Relaxed structures: I4/mmm NbPd3(001) on P63/mmc Cr2AlC(0001)

7 cells of NbPd3(001) on 15 of Cr2AlC(0001), with [120] along [1-210]; the film is strained by +0.7% and −3.1% in the plane and +1.4% along its normal. The learned potential PET-MAD placed the film on the substrate, for up to three pairs of terminations. DFT then relaxed up to 6 Å on each side of the interface, with the rest of the substrate held and the rest of the film rigid, and the same atoms of each slab alone.

The interface (30 Al, 30 C, 60 Cr, 21 Nb and 63 Pd atoms), relaxed in r2SCAN+rVV10:
204
Lattice="-4.2363 -7.3376 0 9.8848 -7.3376 0 0 0 36" pbc="T T F"
Al 5.644 -13.039 6.533
Al 1.407 -10.593 6.533
Al 4.231 -10.593 6.533
Al 7.056 -10.593 6.533
Al -2.829 -8.147 6.533
Al -0.005 -8.147 6.533
Al 2.819 -8.147 6.533
Al 5.644 -8.147 6.533
Al 8.468 -8.147 6.533
Al -1.417 -5.701 6.533
Al 1.407 -5.701 6.533
Al 4.231 -5.701 6.533
Al 7.056 -5.701 6.533
Al -0.005 -3.255 6.533
Al 2.819 -3.255 6.533
Cr 2.824 -11.411 8.709
Cr 5.648 -11.411 8.709
Cr -1.412 -8.965 8.709
Cr 1.412 -8.965 8.709
Cr 4.236 -8.965 8.709
Cr 7.06 -8.965 8.709
Cr -2.824 -6.519 8.709
Cr 0 -6.519 8.709
Cr 2.824 -6.519 8.709
Cr 5.648 -6.519 8.709
Cr 8.473 -6.519 8.709
Cr -1.412 -4.074 8.709
Cr 1.412 -4.074 8.709
Cr 4.236 -4.074 8.709
Cr 0 -1.628 8.709
C 5.648 -14.671 9.766
C 4.236 -12.226 9.766
C 7.061 -12.226 9.766
C 0 -9.78 9.766
C 2.824 -9.78 9.766
C 5.648 -9.78 9.766
C 8.473 -9.78 9.766
C -1.412 -7.334 9.766
C 1.412 -7.334 9.766
C 4.236 -7.334 9.766
C 7.061 -7.334 9.766
C 0 -4.888 9.766
C 2.824 -4.888 9.766
C 5.648 -4.888 9.766
C 1.412 -2.442 9.766
Cr 5.649 -13.042 10.848
Cr 1.413 -10.596 10.848
Cr 4.237 -10.596 10.848
Cr 7.062 -10.596 10.848
Cr -2.823 -8.15 10.848
Cr 0.001 -8.15 10.848
Cr 2.825 -8.15 10.848
Cr 5.649 -8.15 10.848
Cr 8.474 -8.15 10.848
Cr -1.411 -5.704 10.848
Cr 1.413 -5.704 10.848
Cr 4.237 -5.704 10.848
Cr 7.062 -5.704 10.848
Cr 0.001 -3.258 10.848
Cr 2.825 -3.259 10.848
Al 2.835 -11.418 12.924
Al 5.661 -11.419 12.935
Al -1.419 -8.966 12.92
Al 1.414 -8.963 12.917
Al 4.259 -8.96 12.922
Al 7.071 -8.964 12.942
Al -2.838 -6.524 12.935
Al -0.017 -6.52 12.922
Al 2.823 -6.506 12.916
Al 5.659 -6.514 12.931
Al 8.47 -6.523 12.938
Al -1.421 -4.08 12.934
Al 1.393 -4.075 12.925
Al 4.238 -4.072 12.914
Al -0.011 -1.633 12.94
Cr 1.415 -10.596 14.994
Cr 4.251 -10.595 14.998
Cr -2.832 -8.164 15.024
Cr -0.011 -8.149 15
Cr 2.842 -8.132 14.972
Cr 5.695 -8.117 15.042
Cr -1.456 -5.723 15.039
Cr 1.382 -5.707 15.005
Cr 4.231 -5.683 15.007
Cr -0.032 -3.279 15.045
Cr 2.795 -3.273 14.988
Cr 5.633 -13.047 15.055
Cr 7.064 -10.6 15.055
Cr 8.467 -8.138 15.065
Cr 7.057 -5.704 15.051
C 0.011 -9.784 16.041
C 2.857 -9.763 16.025
C 1.418 -7.346 16.041
C 4.211 -12.209 16.104
C 5.662 -9.755 16.09
C 8.473 -9.776 16.137
C -1.417 -7.364 16.107
C 4.251 -7.315 16.071
C 9.872 -7.332 16.103
C -0.052 -4.928 16.087
C 2.802 -4.896 16.075
C 5.636 -4.867 16.087
C 1.409 -2.467 16.075
C 7.016 -12.235 16.154
C 7.052 -7.305 16.167
Cr 2.802 -11.367 17.141
Cr -1.384 -9.038 17.116
Cr 1.444 -8.954 17.089
Cr 4.243 -8.941 17.096
Cr -0.008 -6.561 17.144
Cr 2.827 -6.532 17.116
Cr 1.371 -4.106 17.149
Cr 4.175 -4.037 17.096
Cr 5.583 -11.348 17.183
Cr 7.08 -8.983 17.197
Cr -2.828 -6.566 17.161
Cr 5.6 -6.454 17.18
Cr -1.459 -4.108 17.163
Cr 0.04 -1.613 17.168
Cr 8.478 -6.491 17.25
Pd 3.179 -9.587 19.23
Pd 6.007 -12.809 19.289
Pd -2.247 -8.222 19.289
Pd 6.722 -7.413 19.31
Pd 1.445 -6.188 19.303
Pd 5.091 -4.423 19.305
Pd -0.338 -3.231 19.274
Nb 6.42 -10.114 19.404
Nb 0.583 -8.901 19.367
Nb 4.048 -6.943 19.429
Nb -1.218 -5.753 19.404
Nb 2.373 -3.598 19.37
Nb 3.4 -12.233 19.481
Nb 9.282 -7.959 19.485
Pd 4.789 -11.113 21.441
Pd 5.184 -8.512 21.386
Pd 2.457 -7.917 21.414
Pd -0.247 -7.378 21.434
Pd 3.105 -5.294 21.405
Pd -2.352 -4.262 21.423
Pd 2.037 -10.566 21.524
Pd 7.933 -9.005 21.481
Pd -2.94 -6.853 21.53
Pd 8.482 -6.392 21.545
Pd 5.791 -5.896 21.494
Pd 0.375 -4.779 21.48
Pd 3.567 -2.667 21.533
Pd 0.83 -2.15 21.502
Nb 5.886 -12.654 23.493
Pd 3.152 -12.132 23.487
Pd 6.354 -10.041 23.48
Nb 3.629 -9.511 23.454
Pd 0.922 -8.958 23.482
Nb -1.821 -8.441 23.484
Nb 6.838 -7.429 23.488
Pd 4.128 -6.904 23.453
Nb 1.427 -6.352 23.458
Pd -1.283 -5.825 23.477
Nb 4.679 -4.277 23.481
Pd 1.953 -3.748 23.478
Nb -0.778 -3.223 23.467
Pd -0.302 -0.611 23.494
Pd 4.755 -11.081 25.493
Pd 2.032 -10.556 25.493
Pd 7.982 -8.984 25.493
Pd 5.26 -8.46 25.493
Pd 2.536 -7.936 25.493
Pd -0.187 -7.412 25.493
Pd -2.911 -6.888 25.493
Pd 8.487 -6.363 25.493
Pd 5.763 -5.84 25.493
Pd 3.041 -5.315 25.493
Pd 0.317 -4.792 25.493
Pd -2.406 -4.267 25.493
Pd 3.544 -2.695 25.493
Pd 0.822 -2.17 25.493
Pd 5.863 -12.652 27.522
Nb 3.144 -12.129 27.533
Nb 6.372 -10.032 27.533
Pd 3.644 -9.507 27.522
Nb 0.925 -8.984 27.533
Pd -1.803 -8.459 27.522
Pd 6.872 -7.411 27.522
Nb 4.153 -6.888 27.533
Pd 1.425 -6.363 27.522
Nb -1.294 -5.839 27.533
Pd 4.653 -4.266 27.522
Nb 1.934 -3.743 27.533
Pd -0.794 -3.218 27.522
Nb -0.285 -0.598 27.533
Pd 4.756 -11.08 29.417
Pd 2.033 -10.556 29.417
Pd 7.984 -8.983 29.417
Pd 5.26 -8.46 29.417
Pd 2.537 -7.935 29.417
Pd -0.186 -7.411 29.417
Pd -2.909 -6.887 29.417
Pd 8.488 -6.363 29.417
Pd 5.765 -5.839 29.417
Pd 3.041 -5.315 29.417
Pd 0.318 -4.79 29.417
Pd -2.406 -4.267 29.417
Pd 3.546 -2.694 29.417
Pd 0.822 -2.17 29.417

The strained slab of I4/mmm NbPd3(001) alone (21 Nb and 63 Pd atoms), relaxed in r2SCAN+rVV10:
84
Lattice="-4.2363 -7.3376 0 9.8848 -7.3376 0 0 0 23.04" pbc="T T F"
Pd 5.843 -12.65 6.52
Pd 3.624 -9.506 6.52
Pd -1.822 -8.457 6.52
Pd 6.852 -7.409 6.52
Pd 1.405 -6.361 6.52
Pd 4.633 -4.265 6.52
Pd -0.814 -3.216 6.52
Nb 3.127 -12.129 6.562
Nb 6.354 -10.033 6.562
Nb 0.907 -8.985 6.562
Nb 4.135 -6.888 6.562
Nb -1.312 -5.84 6.562
Nb 1.916 -3.744 6.562
Nb -0.303 -0.599 6.562
Pd 4.738 -11.08 8.54
Pd 2.014 -10.556 8.537
Pd 7.965 -8.983 8.54
Pd 5.242 -8.459 8.537
Pd 2.519 -7.935 8.54
Pd -0.205 -7.411 8.537
Pd -2.928 -6.887 8.54
Pd 8.47 -6.363 8.537
Pd 5.746 -5.839 8.54
Pd 3.023 -5.315 8.537
Pd 0.299 -4.79 8.54
Pd -2.424 -4.267 8.537
Pd 3.527 -2.694 8.54
Pd 0.804 -2.17 8.537
Nb 5.847 -12.652 10.587
Pd 3.123 -12.128 10.573
Pd 6.351 -10.032 10.573
Nb 3.628 -9.508 10.587
Pd 0.904 -8.983 10.573
Nb -1.819 -8.46 10.587
Nb 6.856 -7.411 10.587
Pd 4.132 -6.887 10.573
Nb 1.409 -6.363 10.587
Pd -1.315 -5.839 10.573
Nb 4.637 -4.267 10.587
Pd 1.913 -3.742 10.573
Nb -0.81 -3.218 10.587
Pd -0.306 -0.598 10.573
Pd 4.737 -11.08 12.584
Pd 2.014 -10.556 12.584
Pd 7.965 -8.984 12.584
Pd 5.242 -8.459 12.584
Pd 2.518 -7.936 12.584
Pd -0.205 -7.411 12.584
Pd -2.929 -6.887 12.584
Pd 8.47 -6.363 12.584
Pd 5.746 -5.839 12.584
Pd 3.023 -5.315 12.584
Pd 0.299 -4.791 12.584
Pd -2.424 -4.266 12.584
Pd 3.527 -2.695 12.584
Pd 0.804 -2.17 12.584
Pd 5.845 -12.652 14.612
Nb 3.127 -12.128 14.624
Nb 6.354 -10.032 14.624
Pd 3.626 -9.507 14.612
Nb 0.908 -8.983 14.624
Pd -1.82 -8.459 14.612
Pd 6.854 -7.41 14.612
Nb 4.135 -6.887 14.624
Pd 1.407 -6.362 14.612
Nb -1.311 -5.839 14.624
Pd 4.635 -4.266 14.612
Nb 1.916 -3.742 14.624
Pd -0.812 -3.217 14.612
Nb -0.303 -0.598 14.624
Pd 4.739 -11.079 16.507
Pd 2.015 -10.556 16.508
Pd 7.966 -8.983 16.507
Pd 5.243 -8.459 16.508
Pd 2.52 -7.935 16.507
Pd -0.204 -7.411 16.508
Pd -2.927 -6.886 16.507
Pd 8.47 -6.363 16.508
Pd 5.747 -5.838 16.507
Pd 3.023 -5.314 16.508
Pd 0.301 -4.79 16.507
Pd -2.423 -4.266 16.508
Pd 3.528 -2.694 16.507
Pd 0.804 -2.17 16.508

The interface (30 Al, 30 C, 60 Cr, 21 Nb and 63 Pd atoms), relaxed in r2SCAN+rVV10:
204
Lattice="-4.2363 -7.3376 0 9.8848 -7.3376 0 0 0 36" pbc="T T F"
Cr 5.651 -13.044 6.538
Cr 1.414 -10.598 6.538
Cr 4.239 -10.598 6.538
Cr 7.063 -10.598 6.538
Cr -2.822 -8.152 6.538
Cr 0.002 -8.152 6.538
Cr 2.827 -8.152 6.538
Cr 5.651 -8.152 6.538
Cr 8.475 -8.152 6.538
Cr -1.41 -5.707 6.538
Cr 1.414 -5.707 6.538
Cr 4.239 -5.707 6.538
Cr 7.063 -5.707 6.538
Cr 0.002 -3.261 6.538
Cr 2.827 -3.261 6.538
C 4.238 -12.228 7.549
C 0.002 -9.782 7.549
C 2.826 -9.782 7.549
C 5.65 -9.782 7.549
C -4.235 -7.336 7.549
C -1.411 -7.336 7.549
C 1.414 -7.336 7.549
C 4.238 -7.336 7.549
C 7.062 -7.336 7.549
C -2.823 -4.89 7.549
C 0.002 -4.89 7.549
C 2.826 -4.89 7.549
C 5.65 -4.89 7.549
C -1.411 -2.445 7.549
C 1.414 -2.445 7.549
Cr 2.828 -11.413 8.643
Cr 5.652 -11.413 8.643
Cr -1.408 -8.967 8.643
Cr 1.416 -8.967 8.643
Cr 4.24 -8.967 8.643
Cr 7.064 -8.967 8.643
Cr -2.82 -6.521 8.643
Cr 0.004 -6.521 8.643
Cr 2.828 -6.521 8.643
Cr 5.652 -6.521 8.643
Cr 8.477 -6.521 8.643
Cr -1.408 -4.075 8.643
Cr 1.416 -4.075 8.643
Cr 4.24 -4.075 8.643
Cr 0.004 -1.629 8.643
Al 5.648 -13.044 10.742
Al 1.412 -10.599 10.742
Al 4.236 -10.599 10.742
Al 7.061 -10.599 10.742
Al -2.824 -8.153 10.742
Al 0 -8.153 10.742
Al 2.824 -8.153 10.742
Al 5.649 -8.153 10.742
Al 8.473 -8.153 10.742
Al -1.412 -5.707 10.742
Al 1.412 -5.707 10.742
Al 4.236 -5.707 10.742
Al 7.061 -5.707 10.742
Al 0 -3.261 10.742
Al 2.824 -3.261 10.742
Cr 2.831 -11.415 12.824
Cr 5.645 -11.418 12.824
Cr -1.414 -8.962 12.815
Cr 1.417 -8.966 12.816
Cr 4.238 -8.966 12.819
Cr 7.045 -8.975 12.824
Cr -2.83 -6.533 12.822
Cr 0.003 -6.522 12.819
Cr 2.829 -6.514 12.815
Cr 5.654 -6.521 12.822
Cr 8.465 -6.523 12.821
Cr -1.423 -4.085 12.812
Cr 1.416 -4.079 12.809
Cr 4.252 -4.067 12.813
Cr -0.008 -1.635 12.808
C 4.242 -12.236 13.899
C 0.008 -9.775 13.884
C 2.833 -9.781 13.888
C 5.641 -9.789 13.897
C 8.462 -9.795 13.879
C -1.416 -7.343 13.889
C 1.418 -7.33 13.884
C 4.237 -7.333 13.886
C 7.052 -7.342 13.892
C 9.876 -7.348 13.888
C -2.829 -4.902 13.89
C 0 -4.897 13.877
C 2.841 -4.878 13.88
C 5.662 -4.887 13.891
C 1.409 -2.448 13.876
Cr 8.456 -8.169 14.939
Cr 2.827 -8.148 14.942
Cr -1.411 -5.716 14.948
Cr 4.256 -5.699 14.943
Cr -0.009 -3.274 14.926
Cr 2.834 -3.249 14.932
Cr 5.651 -13.058 14.953
Cr 1.427 -10.593 14.96
Cr 4.235 -10.606 14.965
Cr 7.05 -10.609 14.964
Cr -2.834 -8.168 14.96
Cr 5.641 -8.155 14.964
Cr 0.006 -8.148 14.952
Cr 1.43 -5.693 14.95
Cr 7.066 -5.713 14.971
Al 5.601 -11.497 17.044
Al 4.158 -9.009 17.029
Al 1.385 -8.891 17.012
Al 8.544 -6.642 17.001
Al 0.084 -6.45 16.976
Al 2.927 -6.486 16.977
Al -1.431 -4.15 16.994
Al 4.219 -3.998 16.99
Al 1.45 -3.95 16.987
Al -0.112 -1.728 16.954
Al 2.812 -11.426 17.08
Al 6.937 -9.016 17.06
Al -1.365 -8.841 17.062
Al -2.713 -6.573 17.063
Al 5.689 -6.502 17.055
Pd 5.783 -13.251 19.003
Pd 4.241 -10.611 19.047
Pd 8.32 -8.387 18.97
Pd 2.633 -7.985 18.988
Pd 4.354 -5.495 18.961
Pd -0.123 -3.54 18.993
Pd 2.915 -3.047 19.01
Nb 5.373 -8.045 19.433
Nb -0.78 -6.984 19.445
Nb 7.289 -5.836 19.419
Nb 1.647 -5.514 19.374
Nb 1.107 -1.082 19.398
Nb 7.034 -10.837 19.494
Nb 1.416 -10.402 19.488
Pd 0.431 -8.573 21.342
Pd -1.879 -5.333 21.348
Pd 5.277 -12.098 21.442
Pd 3.164 -9.141 21.428
Pd 9.109 -7.389 21.437
Pd 3.563 -6.511 21.423
Pd 1.397 -3.287 21.409
Pd 2.549 -11.703 21.537
Pd 5.896 -9.536 21.532
Pd 4.086 -3.874 21.471
Pd -1.286 -2.691 21.464
Pd 6.34 -6.949 21.62
Pd 0.813 -5.93 21.646
Pd -2.268 -7.98 21.665
Pd 3.73 -13.229 23.511
Pd 6.96 -11.145 23.469
Nb 4.22 -10.619 23.492
Pd 1.479 -10.094 23.469
Nb 7.506 -8.517 23.508
Pd 4.707 -8.011 23.505
Nb 2.028 -7.529 23.465
Pd -0.721 -6.952 23.54
Nb -3.475 -6.374 23.474
Nb 5.169 -5.387 23.508
Pd 2.479 -4.876 23.486
Nb -0.25 -4.291 23.478
Nb 3.043 -2.281 23.481
Pd 0.304 -1.698 23.491
Pd 5.328 -12.194 25.503
Pd 2.606 -11.669 25.503
Pd 5.833 -9.573 25.503
Pd 3.11 -9.049 25.503
Pd 0.387 -8.525 25.503
Pd -2.337 -8.001 25.503
Pd 9.061 -7.476 25.503
Pd 6.337 -6.953 25.503
Pd 3.614 -6.428 25.503
Pd 0.89 -5.904 25.503
Pd -1.832 -5.38 25.503
Pd 4.118 -3.808 25.503
Pd 1.395 -3.284 25.503
Pd -1.329 -2.76 25.503
Nb 6.946 -11.145 27.543
Pd 4.218 -10.62 27.532
Nb 1.499 -10.097 27.543
Pd 7.446 -8.524 27.532
Nb 4.727 -8.001 27.543
Pd 1.999 -7.476 27.532
Nb -0.72 -6.952 27.543
Pd -3.448 -6.428 27.532
Nb 7.955 -5.904 27.543
Pd 5.226 -5.379 27.532
Nb 2.508 -4.856 27.543
Pd -0.22 -4.331 27.532
Pd 3.007 -2.235 27.532
Nb 0.289 -1.711 27.543
Pd 5.33 -12.193 29.427
Pd 2.606 -11.669 29.428
Pd 5.834 -9.573 29.428
Pd 3.111 -9.048 29.427
Pd 0.387 -8.524 29.428
Pd -2.336 -8 29.427
Pd 9.062 -7.476 29.428
Pd 6.339 -6.952 29.427
Pd 3.615 -6.428 29.428
Pd 0.892 -5.904 29.427
Pd -1.832 -5.38 29.428
Pd 4.12 -3.807 29.427
Pd 1.396 -3.283 29.428
Pd -1.327 -2.759 29.427

The interface (30 Al, 30 C, 60 Cr, 21 Nb and 63 Pd atoms), relaxed in r2SCAN+rVV10:
204
Lattice="-4.2363 -7.3376 0 9.8848 -7.3376 0 0 0 35.84" pbc="T T F"
Cr 5.651 -13.044 6.564
Cr 1.414 -10.598 6.564
Cr 4.239 -10.598 6.564
Cr 7.063 -10.598 6.564
Cr -2.822 -8.152 6.564
Cr 0.002 -8.152 6.564
Cr 2.827 -8.152 6.564
Cr 5.651 -8.152 6.564
Cr 8.475 -8.152 6.564
Cr -1.41 -5.707 6.564
Cr 1.414 -5.707 6.564
Cr 4.239 -5.707 6.564
Cr 7.063 -5.707 6.564
Cr 0.002 -3.261 6.564
Cr 2.827 -3.261 6.564
C 4.238 -12.228 7.574
C 0.002 -9.782 7.574
C 2.826 -9.782 7.574
C 5.65 -9.782 7.574
C -4.235 -7.336 7.574
C -1.411 -7.336 7.574
C 1.414 -7.336 7.574
C 4.238 -7.336 7.574
C 7.062 -7.336 7.574
C -2.823 -4.89 7.574
C 0.002 -4.89 7.574
C 2.826 -4.89 7.574
C 5.65 -4.89 7.574
C -1.411 -2.445 7.574
C 1.414 -2.445 7.574
Cr 2.828 -11.413 8.669
Cr 5.652 -11.413 8.669
Cr -1.408 -8.967 8.669
Cr 1.416 -8.967 8.669
Cr 4.24 -8.967 8.669
Cr 7.064 -8.967 8.669
Cr -2.82 -6.521 8.669
Cr 0.004 -6.521 8.669
Cr 2.828 -6.521 8.669
Cr 5.652 -6.521 8.669
Cr 8.477 -6.521 8.669
Cr -1.408 -4.075 8.669
Cr 1.416 -4.075 8.669
Cr 4.24 -4.075 8.669
Cr 0.004 -1.629 8.669
Al 5.648 -13.044 10.768
Al 1.412 -10.599 10.768
Al 4.236 -10.599 10.768
Al 7.061 -10.599 10.768
Al -2.824 -8.153 10.768
Al 0 -8.153 10.768
Al 2.824 -8.153 10.768
Al 5.649 -8.153 10.768
Al 8.473 -8.153 10.768
Al -1.412 -5.707 10.768
Al 1.412 -5.707 10.768
Al 4.236 -5.707 10.768
Al 7.061 -5.707 10.768
Al 0 -3.261 10.768
Al 2.824 -3.261 10.768
Cr 2.838 -11.416 12.826
Cr 5.658 -11.411 12.848
Cr -1.428 -8.973 12.842
Cr 1.412 -8.97 12.817
Cr 4.258 -8.96 12.832
Cr -0.017 -6.534 12.837
Cr 2.825 -6.531 12.828
Cr 5.664 -6.523 12.842
Cr -1.419 -4.074 12.85
Cr 1.399 -4.082 12.837
Cr 4.229 -4.084 12.824
Cr 7.081 -8.953 12.857
Cr -2.836 -6.527 12.863
Cr 8.483 -6.523 12.866
Cr 0 -1.624 12.865
C 4.244 -12.22 13.92
C 7.057 -12.23 13.928
C -0.007 -9.79 13.883
C 2.837 -9.775 13.876
C 5.667 -9.765 13.912
C -1.424 -7.354 13.922
C 1.407 -7.355 13.892
C 4.25 -7.338 13.903
C 7.078 -7.33 13.944
C -0.015 -4.906 13.908
C 2.814 -4.906 13.889
C 5.653 -4.891 13.889
C 1.405 -2.452 13.922
C -1.404 -2.437 13.937
C 0.003 -0.003 13.957
Cr 1.422 -10.59 14.92
Cr 1.403 -5.734 14.946
Cr 5.642 -13.037 15.006
Cr 4.25 -10.572 14.96
Cr 7.068 -10.595 14.977
Cr -2.821 -8.173 15.019
Cr -0.003 -8.173 14.961
Cr 2.831 -8.155 14.958
Cr 5.655 -8.137 14.989
Cr 8.486 -8.147 15.035
Cr -1.417 -5.727 14.981
Cr 4.234 -5.705 14.956
Cr 7.062 -5.685 14.98
Cr 0.004 -3.281 14.984
Cr 2.825 -3.284 14.959
Al 2.871 -11.244 16.946
Al 4.288 -4.065 16.889
Al 5.664 -11.309 16.987
Al 1.483 -8.98 16.968
Al 2.742 -6.54 16.979
Al 1.372 -4.237 16.965
Al -1.447 -4.146 16.982
Al -1.379 -9.157 17.084
Al 4.35 -8.853 17.078
Al -0.194 -6.689 17.065
Al 5.595 -6.398 17.067
Al 8.343 -6.402 17.131
Al 0.078 -1.789 17.149
Al 7.181 -8.941 17.19
Al -3.022 -6.587 17.173
Pd 5.42 -12.557 19.105
Pd 5.824 -9.913 19.134
Pd 3.027 -9.418 19.1
Pd 0.318 -8.76 19.102
Pd -2.366 -8.212 19.121
Pd 9.067 -7.796 19.147
Pd 1.109 -6.119 19.059
Pd -1.681 -5.652 19.084
Pd 2.598 -12.084 19.171
Pd 6.424 -7.35 19.164
Pd 3.791 -6.781 19.154
Pd 1.448 -3.473 19.237
Pd -1.323 -3.026 19.169
Pd 4.146 -4.099 19.279
Pd 4.239 -10.962 21.105
Pd 2.03 -7.777 21.095
Pd -3.389 -6.71 21.142
Pd -0.159 -4.62 21.126
Nb 6.983 -11.46 21.173
Nb 1.522 -10.408 21.183
Pd 7.47 -8.851 21.168
Nb 4.739 -8.344 21.189
Nb -0.664 -7.21 21.163
Nb 8.002 -6.236 21.196
Pd 5.285 -5.728 21.173
Nb 2.555 -5.15 21.201
Pd 3.049 -2.474 21.166
Nb 0.32 -1.985 21.212
Pd 5.369 -12.502 23.194
Pd 2.647 -11.98 23.195
Pd 5.862 -9.892 23.192
Pd 3.143 -9.36 23.185
Pd 0.431 -8.818 23.194
Pd -2.294 -8.289 23.198
Pd 9.1 -7.779 23.206
Pd 6.373 -7.271 23.202
Pd 3.647 -6.743 23.193
Pd 0.935 -6.202 23.188
Pd -1.784 -5.677 23.195
Pd 4.16 -4.112 23.194
Pd 1.437 -3.579 23.195
Pd -1.29 -3.063 23.199
Pd 6.984 -11.45 25.239
Nb 4.258 -10.926 25.195
Pd 1.537 -10.402 25.239
Nb 7.485 -8.829 25.195
Pd 4.765 -8.305 25.239
Nb 2.039 -7.781 25.195
Pd -0.682 -7.257 25.239
Nb -3.408 -6.733 25.195
Pd 7.992 -6.209 25.239
Nb 5.266 -5.685 25.195
Pd 2.546 -5.16 25.239
Nb -0.18 -4.636 25.195
Nb 3.047 -2.54 25.195
Pd 0.327 -2.016 25.239
Pd 5.369 -12.498 27.261
Pd 2.647 -11.974 27.262
Pd 5.875 -9.878 27.262
Pd 3.15 -9.354 27.261
Pd 0.428 -8.829 27.262
Pd -2.297 -8.306 27.261
Pd 9.102 -7.781 27.262
Pd 6.378 -7.257 27.261
Pd 3.656 -6.733 27.262
Pd 0.931 -6.209 27.261
Pd -1.791 -5.685 27.262
Pd 4.159 -4.113 27.261
Pd 1.437 -3.588 27.262
Pd -1.288 -3.064 27.261
Nb 6.986 -11.453 29.221
Nb 1.539 -10.404 29.221
Nb 4.766 -8.308 29.221
Nb -0.68 -7.26 29.221
Nb 7.994 -6.211 29.221
Nb 2.547 -5.163 29.221
Nb 0.328 -2.018 29.221
Pd 4.256 -10.925 29.258
Pd 7.484 -8.829 29.258
Pd 2.037 -7.78 29.258
Pd -3.409 -6.732 29.258
Pd 5.265 -5.684 29.258
Pd -0.182 -4.636 29.258
Pd 3.046 -2.539 29.258

The strained slab of I4/mmm NbPd3(001) alone (21 Nb and 63 Pd atoms), relaxed in r2SCAN+rVV10:
84
Lattice="-4.2363 -7.3376 0 9.8848 -7.3376 0 0 0 23.04" pbc="T T F"
Pd 5.372 -12.507 6.524
Pd 2.648 -11.983 6.529
Pd 5.876 -9.886 6.529
Pd 3.153 -9.362 6.524
Pd 0.429 -8.838 6.529
Pd -2.294 -8.314 6.524
Pd 9.104 -7.79 6.529
Pd 6.381 -7.266 6.524
Pd 3.657 -6.742 6.529
Pd 0.934 -6.218 6.524
Pd -1.79 -5.693 6.529
Pd 4.162 -4.121 6.524
Pd 1.438 -3.597 6.529
Pd -1.285 -3.073 6.524
Nb 6.986 -11.459 8.425
Pd 4.262 -10.934 8.407
Nb 1.539 -10.411 8.425
Pd 7.49 -8.838 8.407
Nb 4.767 -8.314 8.425
Pd 2.043 -7.79 8.407
Nb -0.68 -7.266 8.425
Pd -3.404 -6.742 8.407
Nb 7.995 -6.218 8.425
Pd 5.271 -5.693 8.407
Nb 2.548 -5.169 8.425
Pd -0.176 -4.645 8.407
Pd 3.052 -2.549 8.407
Nb 0.329 -2.025 8.425
Pd 5.372 -12.507 10.465
Pd 2.648 -11.983 10.462
Pd 5.876 -9.886 10.462
Pd 3.153 -9.362 10.465
Pd 0.429 -8.838 10.462
Pd -2.294 -8.314 10.465
Pd 9.104 -7.79 10.462
Pd 6.38 -7.266 10.465
Pd 3.657 -6.742 10.462
Pd 0.934 -6.218 10.465
Pd -1.79 -5.694 10.462
Pd 4.161 -4.121 10.465
Pd 1.438 -3.597 10.462
Pd -1.286 -3.073 10.465
Nb 4.261 -10.935 12.445
Nb 7.488 -8.839 12.445
Nb 2.042 -7.79 12.445
Nb -3.405 -6.742 12.445
Nb 5.269 -5.694 12.445
Nb -0.177 -4.646 12.445
Nb 3.05 -2.549 12.445
Pd 6.987 -11.459 12.489
Pd 1.54 -10.411 12.489
Pd 4.768 -8.314 12.489
Pd -0.679 -7.266 12.489
Pd 7.995 -6.218 12.489
Pd 2.549 -5.17 12.489
Pd 0.33 -2.025 12.489
Pd 5.372 -12.508 14.511
Pd 2.65 -11.983 14.511
Pd 5.878 -9.887 14.511
Pd 3.153 -9.363 14.511
Pd 0.431 -8.839 14.511
Pd -2.294 -8.315 14.511
Pd 9.105 -7.79 14.511
Pd 6.381 -7.266 14.511
Pd 3.659 -6.742 14.511
Pd 0.934 -6.218 14.511
Pd -1.788 -5.694 14.511
Pd 4.162 -4.122 14.511
Pd 1.44 -3.598 14.511
Pd -1.285 -3.074 14.511
Nb 6.988 -11.462 16.471
Pd 4.259 -10.934 16.508
Nb 1.542 -10.413 16.471
Pd 7.487 -8.838 16.508
Nb 4.769 -8.317 16.471
Pd 2.04 -7.79 16.508
Nb -0.677 -7.269 16.471
Pd -3.406 -6.741 16.508
Nb 7.997 -6.221 16.471
Pd 5.268 -5.693 16.508
Nb 2.55 -5.172 16.471
Pd -0.179 -4.645 16.508
Pd 3.049 -2.548 16.508
Nb 0.331 -2.028 16.471
